Relaxed structures from a DFT study of these cases:
- Al vacancy in Al3Zr (I4/mmm)
- Zr vacancy in Al3Zr (I4/mmm)
- interstitial Al in Al3Zr (I4/mmm)
- interstitial Zr in Al3Zr (I4/mmm)
- Al on Zr's site in Al3Zr (I4/mmm)
- Zr on Al's site in Al3Zr (I4/mmm)

They can include metastable forms and reference structures, such as a clean host or a free molecule. Learned potentials proposed many of the starting structures, and made any amorphous part.

A periodic cell (Al150Zr51), relaxed in r2SCAN:
201
Lattice="10.0055 -10.0055 -8.6106 10.0055 10.0055 8.6106 -10.0055 -10.0055 8.6106" pbc="T T T"
Al 8.004 -7.947 -6.356
Al 5.899 -12.007 -4.26
Al 8.004 -9.901 -4.26
Al 5.982 -7.99 -4.314
Al 10.027 -7.99 -4.314
Al 8.004 -5.978 -4.3
Al 12.005 -6.001 -4.305
Al 6.011 -6.008 -2.164
Al 9.998 -6.008 -2.164
Zr 4.007 -12.007 -2.052
Al 5.999 -10.001 -2.146
Zr 4.007 -8.009 -2.052
Zr 8.004 -8.009 -2.052
Zr 4.034 -4.013 -2.055
Zr 11.975 -4.013 -2.055
Zr 8.004 -4.005 -2.044
Al 0.118 -17.936 0
Al 2.021 -15.981 0
Al 4.009 -14.002 0
Al 2.003 -12.007 0
Al 6.013 -12.007 0
Al 4.009 -10.011 0
Al 8.004 -10.015 0
Al 2.021 -8.032 0
Al 6.009 -8.011 0
Al 10 -8.011 0
Al 0.118 -6.077 0
Al 4.03 -6.023 0
Al 8.004 -6.005 0
Al 11.979 -6.023 0
Al 2.074 -4.12 0
Al 13.934 -4.12 0
Al 6.01 -3.998 0
Al 9.998 -3.998 0
Al 0.601 -2.001 0
Al 3.954 -2.001 0
Al 8.004 -2.001 0
Al 12.055 -2.001 0
Al 15.408 -2.001 0
Al 6.01 -0.004 0
Al 9.998 -0.004 0
Zr 0.003 -12.007 2.044
Zr -0.037 -3.966 1.98
Zr 8.004 -4.005 2.044
Zr -0.037 -0.037 1.98
Zr 8.004 0.003 2.044
Zr 16.045 -0.037 1.98
Zr 0.011 -15.977 2.055
Zr 4.007 -12.007 2.052
Al 5.999 -10.001 2.146
Zr 0.011 -8.036 2.055
Zr 4.007 -8.009 2.052
Zr 8.004 -8.009 2.052
Zr 4.034 -4.013 2.055
Zr 11.975 -4.013 2.055
Zr 4.034 0.011 2.055
Zr 11.975 0.011 2.055
Al -2.001 -13.998 2.157
Al 2.006 -14 2.164
Al -2.001 -10.015 2.157
Al 2.006 -10.013 2.164
Al 2 -6.003 2.166
Al 6.011 -6.008 2.164
Al 9.998 -6.008 2.164
Al 6.013 -2.001 2.157
Al 9.995 -2.001 2.157
Al 2 2 2.166
Al 6.011 2.006 2.164
Al 9.998 2.006 2.164
Al 14.008 2 2.166
Al -2.001 -6.061 2.254
Al 2.058 -2.001 2.254
Al 13.95 -2.001 2.254
Al -2.001 -2.001 2.771
Al -3.998 -14.003 4.305
Al -0.004 -14.003 4.305
Al 3.988 -14.029 4.314
Al -2.001 -12.007 4.305
Al 1.976 -12.007 4.3
Al 5.899 -12.007 4.26
Al -3.998 -10.01 4.305
Al -0.004 -10.01 4.305
Al 3.988 -9.984 4.314
Al 8.004 -9.901 4.26
Al -2.001 -8.03 4.311
Al 1.999 -8.006 4.305
Al 5.982 -7.99 4.314
Al 10.027 -7.99 4.314
Al -4.023 -6.017 4.296
Al 0.021 -6.017 4.296
Al 4.004 -6.001 4.305
Al 8.004 -5.978 4.3
Al 12.005 -6.001 4.305
Al 2.015 -4.023 4.296
Al 6.008 -3.998 4.305
Al 10.001 -3.998 4.305
Al 13.994 -4.023 4.296
Al 4.028 -2.001 4.311
Al 8.004 -2.001 4.305
Al 11.981 -2.001 4.311
Al 2.015 0.021 4.296
Al 6.008 -0.004 4.305
Al 10.001 -0.004 4.305
Al 13.994 0.021 4.296
Al 4.004 1.999 4.305
Al 8.004 1.976 4.3
Al 12.005 1.999 4.305
Al 5.982 3.988 4.314
Al 10.027 3.988 4.314
Al 14.01 4.004 4.305
Al -2.001 -4.107 4.351
Al 0.104 -2.001 4.351
Al 3.945 -12.007 6.356
Al -3.994 -8 6.447
Al -0.008 -8 6.447
Al 4.003 -8.005 6.444
Al 8.004 -7.947 6.356
Al 3.997 -3.994 6.447
Al 12.011 -3.994 6.447
Al 3.997 -0.008 6.447
Al 12.011 -0.008 6.447
Al 8.004 3.945 6.356
Al 4.003 4.003 6.444
Al 12.006 4.003 6.444
Al -3.992 -12.007 6.454
Al -0.01 -12.007 6.454
Al -4.006 -4.006 6.465
Al 0.004 -4.006 6.465
Al 8.004 -3.992 6.454
Zr -2.001 -2.001 6.538
Al 0.004 0.004 6.465
Al 8.004 -0.01 6.454
Zr -5.972 -9.994 6.556
Zr -2.001 -10.003 6.566
Zr 1.97 -9.994 6.556
Zr 6.04 -10.042 6.631
Zr -5.999 -5.999 6.558
Zr -2.001 -5.998 6.559
Zr 1.997 -5.999 6.558
Zr 5.992 -5.972 6.556
Zr 10.017 -5.972 6.556
Zr 1.996 -2.001 6.559
Zr 6 -2.001 6.566
Zr 10.008 -2.001 6.566
Zr 1.997 1.997 6.558
Zr 5.992 1.97 6.556
Zr 10.017 1.97 6.556
Zr 6.04 6.04 6.631
Zr 9.969 6.04 6.631
Al -7.931 -9.888 8.611
Al 3.929 -9.888 8.611
Al 8.004 -9.404 8.611
Al -5.975 -7.984 8.611
Al -2.001 -8.003 8.611
Al 1.973 -7.984 8.611
Al 5.886 -7.931 8.611
Al 8.004 -6.051 8.611
Al -3.997 -5.997 8.611
Al -0.005 -5.997 8.611
Al 3.982 -5.975 8.611
Al -2.001 -3.993 8.611
Al 1.995 -3.997 8.611
Al 6.007 -3.995 8.611
Al 10.002 -3.995 8.611
Al -0.009 -2.001 8.611
Al 4 -2.001 8.611
Al 8.004 -2.001 8.611
Al 1.995 -0.005 8.611
Al 6.007 -0.007 8.611
Al 10.002 -0.007 8.611
Al 3.982 1.973 8.611
Al 8.004 2.049 8.611
Al 5.886 3.929 8.611
Al 8.004 5.402 8.611
Zr 8.004 8.004 8.611
Zr 6.04 6.04 10.591
Zr -5.999 -5.999 10.663
Zr -2.001 -5.998 10.662
Zr 1.997 -5.999 10.663
Zr 5.992 -5.972 10.666
Zr -2.001 -2.001 10.683
Zr 1.996 -2.001 10.662
Zr 6 -2.001 10.655
Zr 1.997 1.997 10.663
Zr 5.992 1.97 10.666
Al -4.006 -4.006 10.757
Al 0.004 -4.006 10.757
Al 3.997 -3.994 10.774
Al 0.004 0.004 10.757
Al 3.997 -0.008 10.774
Al 4.003 4.003 10.777
Al -2.001 -4.107 12.87
Al 2.015 -4.023 12.925
Al 0.104 -2.001 12.87
Al 4.028 -2.001 12.91
Al 2.015 0.021 12.925
Al 4.004 1.999 12.916
Al -2.001 -2.001 14.45
Al 2.058 -2.001 14.967
Al 2 2 15.055
Zr -0.037 -0.037 15.241

A periodic cell (Al151Zr50), relaxed in r2SCAN:
201
Lattice="10.0055 -10.0055 -8.6106 10.0055 10.0055 8.6106 -10.0055 -10.0055 8.6106" pbc="T T T"
Al 7.984 -8.004 -6.365
Al 6.011 -11.996 -4.302
Al 8.003 -10.01 -4.29
Al 5.99 -8.004 -4.293
Al 10.013 -8.004 -4.287
Al 8.003 -5.999 -4.29
Al 12.007 -6.011 -4.287
Al 6.001 -10.005 -2.16
Al 6.001 -6.004 -2.16
Al 10.004 -6.002 -2.152
Zr 4.004 -12.002 -2.047
Zr 3.999 -8.004 -2.046
Zr 8.003 -8.004 -2.042
Zr 4.004 -4.007 -2.047
Zr 7.999 -3.997 -2.045
Zr 12.007 -4.001 -2.042
Al 4.035 -14 0.003
Al 2.001 -12.024 0.009
Al 6.001 -12.005 -0.001
Al 0.006 -10.007 0.001
Al 3.996 -10.007 0.001
Al 8 -10.011 -0.009
Al 2.001 -8.004 0.002
Al 5.994 -8.004 -0.008
Al 10.012 -8.004 0.004
Al 0.006 -6.002 0.001
Al 3.996 -6.002 0.001
Al 8 -5.998 -0.009
Al 12.007 -6.01 0.004
Al 2.001 -3.984 0.009
Al 6.001 -4.003 -0.001
Al 10 -3.998 -0.009
Al 14.013 -3.998 -0.009
Al 4.035 -2.009 0.003
Al 8.006 -1.999 -0.001
Al 12.007 -1.991 -0.008
Al 16.007 -1.999 -0.001
Al 6.011 -0.033 0.003
Al 18.002 -0.033 0.003
Al 2.001 -15.783 0.111
Al 2.001 -0.226 0.111
Zr -0.001 -8.004 2.046
Zr 4.003 -8.004 2.046
Zr 7.982 -8.004 2.022
Zr 7.995 -3.993 2.039
Zr 12.007 -3.98 2.022
Zr 12.007 -0.001 2.046
Zr -0.015 -15.994 2.086
Zr 0 -12.004 2.052
Zr 4.002 -12.004 2.052
Al 9.988 -5.986 2.118
Zr 0 -4.005 2.052
Zr 4.002 -4.005 2.052
Zr -0.015 -0.015 2.086
Zr 4.017 -0.015 2.086
Zr 8.007 0 2.052
Zr 16.006 0 2.052
Al 2.001 2.001 2.11
Al -2.003 -14.005 2.168
Al 2.001 -13.987 2.246
Al -1.993 -10.011 2.155
Al 2.001 -10.004 2.163
Al 5.995 -10.011 2.155
Al -1.993 -5.998 2.155
Al 2.001 -6.005 2.163
Al 5.995 -5.998 2.155
Al -2.003 -2.003 2.168
Al 2.001 -2.021 2.246
Al 6.006 -2.003 2.168
Al 10 -1.993 2.155
Al 14.013 -1.993 2.155
Al 6.024 2.001 2.246
Al 10.007 2.001 2.163
Al 14.006 2.001 2.163
Al 9.713 -8.004 4.205
Al 12.007 -5.711 4.205
Al -3.994 -14.018 4.309
Al -0.005 -14.006 4.321
Al 4.007 -14.006 4.321
Al -1.99 -12.014 4.309
Al 2.001 -11.993 4.318
Al 5.993 -12.014 4.309
Al -3.964 -10.054 4.3
Al 7.967 -10.054 4.3
Al 0.001 -10.004 4.305
Al 4.001 -10.004 4.305
Al -1.998 -8.004 4.307
Al 2.001 -8.004 4.307
Al 6 -8.004 4.307
Al -3.964 -5.955 4.3
Al 0.001 -6.005 4.305
Al 4.001 -6.005 4.305
Al 7.967 -5.955 4.3
Al -1.99 -3.994 4.309
Al 2.001 -4.015 4.318
Al 5.993 -3.994 4.309
Al 9.957 -3.964 4.3
Al 14.056 -3.964 4.3
Al -0.005 -2.002 4.321
Al 4.007 -2.002 4.321
Al 7.997 -1.99 4.309
Al 12.007 -1.998 4.307
Al 2.001 0.008 4.324
Al 6.005 -0.005 4.321
Al 10.007 0.001 4.305
Al 14.006 0.001 4.305
Al 3.994 2.001 4.324
Al 8.018 2.001 4.318
Al 12.007 2.001 4.307
Al 6.005 4.007 4.321
Al 10.007 4.001 4.305
Al 14.006 4.001 4.305
Al -4.018 -11.991 6.465
Al 0.001 -12.004 6.451
Al 4.002 -12.004 6.451
Al -3.979 -8.004 6.477
Al 0.001 -8.004 6.452
Al 4.001 -8.004 6.452
Al 7.982 -8.004 6.477
Al -4.018 -4.018 6.465
Al 0.001 -4.005 6.451
Al 4.002 -4.005 6.451
Al 8.02 -4.018 6.465
Al 12.007 -3.979 6.477
Al -0.001 -0.001 6.459
Al 4.003 -0.001 6.459
Al 8.007 0.001 6.451
Al 12.007 0.001 6.452
Al 4.003 4.003 6.459
Al 8.007 4.002 6.451
Al 12.007 4.001 6.452
Zr -1.996 -10.007 6.564
Zr 2.001 -10.002 6.565
Zr 5.999 -10.007 6.564
Zr -6.066 -9.943 6.556
Zr -6.066 -6.066 6.556
Zr 10.068 -6.066 6.556
Zr -1.996 -6.002 6.564
Zr 2.001 -6.007 6.565
Zr 5.999 -6.002 6.564
Zr -2.007 -2.007 6.566
Zr 2.001 -2.003 6.569
Zr 6.009 -2.007 6.566
Zr 10.004 -1.996 6.564
Zr 2.001 2.001 6.566
Zr 6.005 2.001 6.569
Zr 10.009 2.001 6.565
Zr 6.009 6.009 6.566
Zr 10.004 5.999 6.564
Al -8.004 -8.004 7.538
Al -0.001 -9.999 8.611
Al 4.003 -9.999 8.611
Al -2.019 -8.004 8.619
Al 2.001 -8.004 8.613
Al 6.021 -8.004 8.619
Al -3.995 -5.97 8.613
Al -0.001 -6.009 8.611
Al 4.003 -6.009 8.611
Al 7.997 -5.97 8.613
Al -2 -4.004 8.609
Al 2.001 -4.012 8.602
Al 6.002 -4.004 8.609
Al 9.973 -3.995 8.613
Al -0.005 -2.005 8.602
Al 4.007 -2.005 8.602
Al 8.006 -2 8.609
Al 2.001 0.006 8.615
Al 6.007 -0.005 8.602
Al 3.996 2.001 8.615
Al 8.014 2.001 8.602
Al 6.007 4.007 8.602
Al 8.006 6.002 8.609
Al 9.973 7.997 8.613
Al -5.777 -8.004 8.722
Al 9.78 -8.004 8.722
Zr -2.01 -2.01 10.649
Zr 2.001 -2.023 10.633
Zr 6.013 -2.01 10.649
Zr 6.026 2.001 10.633
Zr 6.013 6.013 10.649
Zr -5.988 -5.988 10.697
Zr -1.998 -6.003 10.663
Zr 2.001 -6.002 10.657
Zr 6.001 -6.003 10.663
Al -0.017 -0.017 10.729
Al 4.019 -0.017 10.729
Zr 2.001 2.001 10.718
Al 4.019 4.019 10.729
Al -4 -4 10.778
Al -0.005 -4.01 10.765
Al 4.008 -4.01 10.765
Al 2.001 -0.292 12.815
Al 4.295 2.001 12.815
Al -2.009 -4.013 12.919
Al 2.001 -4.005 12.918
Al -0.049 -2.039 12.91
Al 4.051 -2.039 12.91
Al 2.001 2.001 13.773
Al -1.986 -1.986 15.075
Al 2.001 -2.024 15.088
Zr 0.063 0.063 15.167

A periodic cell (Al151Zr50), relaxed in r2SCAN:
201
Lattice="10.0055 -10.0055 -8.6106 10.0055 10.0055 8.6106 -10.0055 -10.0055 8.6106" pbc="T T T"
Al 8.004 -7.984 -6.368
Al 6.011 -12.007 -4.291
Al 8.004 -10.013 -4.291
Al 5.999 -8.003 -4.294
Al 10.01 -8.003 -4.294
Al 8.004 -5.99 -4.297
Al 11.996 -6.011 -4.306
Al 6.002 -10.004 -2.156
Al 6.004 -6.001 -2.164
Al 10.005 -6.001 -2.164
Zr 4.007 -4.004 -2.051
Zr 12.002 -4.004 -2.051
Zr 4.001 -12.007 -2.046
Zr 3.997 -7.999 -2.049
Zr 8.004 -8.003 -2.046
Zr 8.004 -3.999 -2.05
Al 0.033 -18.002 -0.001
Al 1.999 -16.008 -0.005
Al 3.998 -14.013 -0.013
Al 1.991 -12.007 -0.012
Al 6.01 -12.007 0
Al 3.998 -10 -0.013
Al 8.004 -10.012 0
Al 1.999 -8.006 -0.005
Al 5.998 -8 -0.013
Al 10.011 -8 -0.013
Al 0.033 -6.011 -0.001
Al 4.003 -6.001 -0.005
Al 8.004 -5.994 -0.012
Al 12.005 -6.001 -0.005
Al 2.009 -4.035 -0.001
Al 6.002 -3.996 -0.003
Al 10.007 -3.996 -0.003
Al 14 -4.035 -0.001
Al 3.984 -2.001 0.005
Al 8.004 -2.001 -0.001
Al 12.025 -2.001 0.005
Al 6.002 -0.006 -0.003
Al 10.007 -0.006 -0.003
Al 0.226 -2.001 0.107
Al 15.782 -2.001 0.107
Zr 0 -16.006 2.048
Zr 0.001 -12.007 2.042
Zr 3.98 -12.007 2.019
Zr 0 -8.007 2.048
Zr 3.993 -7.995 2.035
Zr 8.004 -7.982 2.019
Zr 4.005 -4.002 2.048
Zr 8.004 -4.003 2.042
Zr 12.004 -4.002 2.048
Zr 4.005 0 2.048
Zr 8.004 0.001 2.042
Zr 12.004 0 2.048
Al 5.986 -9.988 2.114
Zr 0.015 -4.017 2.082
Al -2.001 -2.001 2.106
Zr 0.015 0.015 2.082
Zr 15.994 0.015 2.082
Al -2.001 -14.006 2.159
Al 1.993 -14.013 2.151
Al -2.001 -10.007 2.159
Al 1.993 -10 2.151
Al -2.001 -6.024 2.242
Al 2.003 -6.006 2.164
Al 5.998 -5.995 2.151
Al 10.011 -5.995 2.151
Al 2.021 -2.001 2.242
Al 6.005 -2.001 2.159
Al 10.004 -2.001 2.159
Al 13.987 -2.001 2.242
Al 2.003 2.003 2.164
Al 5.998 1.993 2.151
Al 10.011 1.993 2.151
Al 14.005 2.003 2.164
Al 5.711 -12.007 4.201
Al 8.004 -9.713 4.201
Al 3.965 -14.056 4.296
Al -4.001 -14.006 4.301
Al -0.001 -14.006 4.301
Al -2.001 -12.007 4.303
Al 1.998 -12.007 4.303
Al -4.001 -10.007 4.301
Al -0.001 -10.007 4.301
Al 3.965 -9.957 4.296
Al -2.001 -8.018 4.314
Al 1.99 -7.997 4.305
Al 5.955 -7.967 4.296
Al 10.054 -7.967 4.296
Al -4.007 -6.005 4.317
Al 0.005 -6.005 4.317
Al 3.995 -5.993 4.305
Al 8.004 -6 4.303
Al 12.014 -5.993 4.305
Al -2.001 -3.994 4.32
Al 2.002 -4.007 4.317
Al 6.005 -4.001 4.301
Al 10.004 -4.001 4.301
Al 14.006 -4.007 4.317
Al -0.008 -2.001 4.32
Al 4.015 -2.001 4.314
Al 8.004 -2.001 4.303
Al 11.993 -2.001 4.314
Al 2.002 0.005 4.317
Al 6.005 -0.001 4.301
Al 10.004 -0.001 4.301
Al 14.006 0.005 4.317
Al 3.995 1.99 4.305
Al 8.004 1.998 4.303
Al 12.014 1.99 4.305
Al 5.955 3.965 4.296
Al 10.054 3.965 4.296
Al 14.018 3.995 4.305
Al -4.001 -12.007 6.448
Al -0.001 -12.007 6.448
Al -4.002 -8.007 6.447
Al -0.001 -8.007 6.447
Al 4.005 -4.002 6.447
Al 8.004 -4.001 6.448
Al 12.004 -4.002 6.447
Al 4.005 -0.001 6.447
Al 8.004 -0.001 6.448
Al 12.004 -0.001 6.447
Al 3.979 -12.007 6.473
Al 4.018 -8.02 6.461
Al 8.004 -7.982 6.473
Al -4.003 -4.003 6.455
Al 0.001 -4.003 6.455
Al 0.001 0.001 6.455
Al 4.018 4.018 6.461
Al 8.004 3.979 6.473
Al 11.991 4.018 6.461
Zr 6.066 -10.068 6.553
Zr -5.999 -10.004 6.56
Zr -2.001 -10.009 6.561
Zr 1.996 -10.004 6.56
Zr -6.009 -6.009 6.562
Zr -2.001 -6.005 6.565
Zr 2.007 -6.009 6.562
Zr 6.002 -5.999 6.56
Zr 10.007 -5.999 6.56
Zr -2.001 -2.001 6.562
Zr 2.003 -2.001 6.565
Zr 6.007 -2.001 6.561
Zr 10.002 -2.001 6.561
Zr 2.007 2.007 6.562
Zr 6.002 1.996 6.56
Zr 10.007 1.996 6.56
Zr 6.066 6.066 6.553
Zr 9.943 6.066 6.553
Al 8.004 8.004 7.535
Al -7.997 -9.972 8.609
Al 3.994 -9.972 8.609
Al -6.002 -8.006 8.606
Al -2.001 -8.014 8.598
Al 2 -8.006 8.606
Al 5.97 -7.997 8.609
Al -4.007 -6.007 8.598
Al 0.005 -6.007 8.598
Al 4.004 -6.002 8.606
Al 8.004 -6.021 8.615
Al -2.001 -3.996 8.611
Al 2.005 -4.007 8.598
Al 6.009 -4.003 8.607
Al 9.999 -4.003 8.607
Al -0.006 -2.001 8.611
Al 4.012 -2.001 8.598
Al 8.004 -2.001 8.609
Al 2.005 0.005 8.598
Al 6.009 0.001 8.607
Al 9.999 0.001 8.607
Al 4.004 2 8.606
Al 8.004 2.019 8.615
Al 5.97 3.994 8.609
Al 8.004 -9.779 8.718
Al 8.004 5.777 8.718
Zr -6.013 -6.013 10.645
Zr -2.001 -6.026 10.629
Zr 2.011 -6.013 10.645
Zr 2.023 -2.001 10.629
Zr 2.011 2.011 10.645
Zr 6.003 -6 10.659
Al -4.019 -4.019 10.724
Al 0.017 -4.019 10.724
Zr -2.001 -2.001 10.714
Zr 6.002 -2.001 10.653
Al 0.017 0.017 10.724
Zr 6.003 1.998 10.659
Zr 5.988 5.988 10.693
Al 4.01 -4.008 10.761
Al 4.01 0.005 10.761
Al 4 4 10.774
Al -2.001 -4.294 12.811
Al 0.292 -2.001 12.811
Al 2.039 -4.051 12.906
Al 4.005 -2.001 12.914
Al 2.039 0.049 12.906
Al 4.013 2.009 12.915
Al -2.001 -2.001 13.77
Al 2.024 -2.001 15.084
Al 1.986 1.986 15.071
Zr -0.063 -0.063 15.163

A periodic cell (Al151Zr50), relaxed in r2SCAN:
201
Lattice="10.0055 -10.0055 -8.6106 10.0055 10.0055 8.6106 -10.0055 -10.0055 8.6106" pbc="T T T"
Zr 9.989 -9.99 -6.531
Al 7.983 -12.007 -6.371
Al 8.001 -8.002 -6.45
Al 12.005 -7.984 -6.371
Al 5.989 -12.007 -4.3
Al 8.002 -10.001 -4.297
Al 6.01 -8.015 -4.309
Al 10 -8.003 -4.297
Al 8.014 -6.011 -4.309
Al 12.005 -5.99 -4.3
Al 5.999 -14.007 -2.167
Al 5.999 -10.006 -2.167
Al 10.003 -10.004 -2.158
Al 5.986 -5.988 -2.153
Al 10.005 -6 -2.167
Al 14.006 -6 -2.167
Zr 4.002 -16.004 -2.053
Zr 3.997 -12.007 -2.052
Zr 4.002 -8.009 -2.053
Zr 7.998 -7.999 -2.052
Zr 8.008 -4.003 -2.053
Zr 12.005 -3.999 -2.052
Zr 16.003 -4.003 -2.053
Zr 3.938 -3.94 -2.061
Zr 8.001 -12.007 -2.049
Zr 12.005 -8.003 -2.048
Al 2 -2.001 -1.079
Al 2 -16.026 0.002
Al 3.995 -14.009 -0.006
Al 2 -12.007 -0.004
Al 5.992 -12.007 -0.015
Al 3.995 -10.004 -0.006
Al 7.999 -10 -0.015
Al 2 -7.987 0.002
Al 6 -8.006 -0.008
Al 9.999 -8 -0.015
Al 4.034 -6.011 -0.004
Al 8.004 -6.001 -0.008
Al 12.005 -5.994 -0.015
Al 6.01 -4.035 -0.004
Al 10.003 -3.996 -0.006
Al 14.008 -3.996 -0.006
Al 7.985 -2.001 0.002
Al 12.005 -2.001 -0.004
Al 16.025 -2.001 0.002
Al 10.003 -0.006 -0.006
Al 14.008 -0.006 -0.006
Al 2 -4.228 0.105
Al 4.227 -2.001 0.104
Zr -0.001 -16.006 2.045
Zr 4.001 -16.006 2.045
Zr -0.003 -12.007 2.039
Zr 4.002 -12.007 2.039
Zr 7.981 -12.007 2.016
Zr -0.001 -8.007 2.045
Zr 4.001 -8.007 2.045
Zr 7.994 -7.995 2.032
Zr 12.005 -7.982 2.016
Zr 8.006 -4.002 2.045
Zr 12.005 -4.003 2.039
Zr 16.005 -4.002 2.045
Zr 8.006 0 2.045
Zr 12.005 0.001 2.039
Zr 16.005 0 2.045
Al -1.994 -14.013 2.148
Al 5.994 -14.013 2.148
Al -1.994 -10 2.148
Al 5.994 -10 2.148
Al 9.987 -9.988 2.111
Al 9.999 -5.995 2.148
Al 14.012 -5.995 2.148
Zr -0.016 -4.017 2.079
Zr 4.016 -4.017 2.079
Al 2 -2.001 2.104
Zr 4.016 0.015 2.079
Al 9.999 1.993 2.148
Al 14.012 1.993 2.148
Al 2 -14.006 2.156
Al 2 -10.007 2.156
Al -2.005 -6.006 2.161
Al 2 -6.024 2.239
Al 6.004 -6.006 2.161
Al 6.022 -2.001 2.239
Al 10.006 -2.001 2.156
Al 14.005 -2.001 2.157
Al 6.004 2.003 2.161
Al -3.966 -14.056 4.293
Al -0.001 -14.006 4.298
Al 4 -14.006 4.298
Al -2 -12.007 4.301
Al 2 -12.007 4.3
Al 5.999 -12.007 4.301
Al -3.966 -9.957 4.293
Al -0.001 -10.007 4.298
Al 4 -10.007 4.298
Al 7.965 -9.957 4.293
Al -1.992 -7.997 4.302
Al 2 -8.018 4.311
Al 5.991 -7.997 4.302
Al 9.955 -7.967 4.293
Al -3.996 -5.993 4.302
Al -0.006 -6.005 4.314
Al 4.005 -6.005 4.314
Al 7.995 -5.993 4.302
Al 12.005 -6.001 4.301
Al -2.004 -4.007 4.314
Al 2 -3.995 4.317
Al 6.003 -4.007 4.314
Al 10.006 -4.001 4.298
Al 14.005 -4.001 4.298
Al 0.006 -2.001 4.317
Al 3.993 -2.001 4.317
Al 8.016 -2.001 4.311
Al 12.005 -2.001 4.3
Al 2 -0.008 4.317
Al 6.003 0.005 4.314
Al 10.006 -0.001 4.298
Al 14.005 -0.001 4.298
Al 4.005 2.002 4.314
Al 7.995 1.991 4.302
Al 12.005 1.998 4.301
Al 5.991 3.995 4.302
Al 9.955 3.965 4.293
Al 14.055 3.964 4.293
Al -0.001 -12.007 6.445
Al 4 -12.007 6.445
Al -0.001 -8.007 6.444
Al 4 -8.007 6.444
Al 8.006 -4.002 6.444
Al 12.005 -4.001 6.445
Al 8.006 -0.001 6.444
Al 12.005 -0.001 6.445
Al -3.981 -12.007 6.471
Al 7.98 -12.007 6.471
Zr -6.067 -10.068 6.55
Al -4.019 -8.02 6.458
Al 8.018 -8.02 6.458
Al 12.005 -7.982 6.471
Al -0.002 -4.003 6.452
Al 4.002 -4.004 6.452
Al 4.002 0.001 6.452
Al 8.018 4.018 6.458
Al 12.005 3.979 6.471
Zr 10.067 6.066 6.55
Zr -1.998 -10.004 6.557
Zr 2 -10.009 6.558
Zr 5.997 -10.004 6.557
Zr -2.008 -6.009 6.559
Zr 2 -6.005 6.562
Zr 6.007 -6.009 6.559
Zr 10.003 -5.998 6.557
Zr 2 -2.001 6.559
Zr 6.003 -2.001 6.562
Zr 10.008 -2.001 6.558
Zr 6.007 2.007 6.559
Zr 10.003 1.996 6.557
Al -3.996 -9.972 8.606
Al 7.995 -9.973 8.606
Al -5.972 -7.997 8.606
Al -2.001 -8.006 8.603
Al 2 -8.014 8.595
Al 6.001 -8.006 8.603
Al 9.971 -7.997 8.606
Al -4.006 -6.002 8.603
Al -0.006 -6.007 8.595
Al 4.006 -6.007 8.595
Al 8.005 -6.002 8.603
Al -2.006 -4.007 8.595
Al 2 -3.996 8.608
Al 6.006 -4.007 8.595
Al 10.01 -4.003 8.604
Al 0.005 -2.001 8.608
Al 3.994 -2.001 8.608
Al 8.013 -2.001 8.595
Al 2 -0.006 8.608
Al 6.006 0.005 8.595
Al 10.01 0.001 8.604
Al 4.006 2.005 8.595
Al 8.005 2 8.603
Al 6.001 4.004 8.603
Al 9.971 3.994 8.606
Al 7.995 5.97 8.606
Al -8.006 -9.78 8.715
Al 9.778 8.004 8.715
Zr -2.012 -6.013 10.642
Zr 2 -6.026 10.626
Zr 6.011 -6.013 10.642
Zr 6.024 -2.001 10.626
Zr 6.011 2.011 10.642
Al -0.018 -4.019 10.722
Al 4.018 -4.019 10.722
Zr 2 -2.001 10.711
Al 4.018 0.017 10.722
Al 2 -4.295 12.809
Al -0.294 -2.001 12.809
Al 4.293 -2.001 12.809
Al 2 0.293 12.809
Al -2.04 -4.051 12.903
Al 4.05 2.039 12.903
Al 2 -2.001 13.766
Zr 0.061 -0.063 15.16
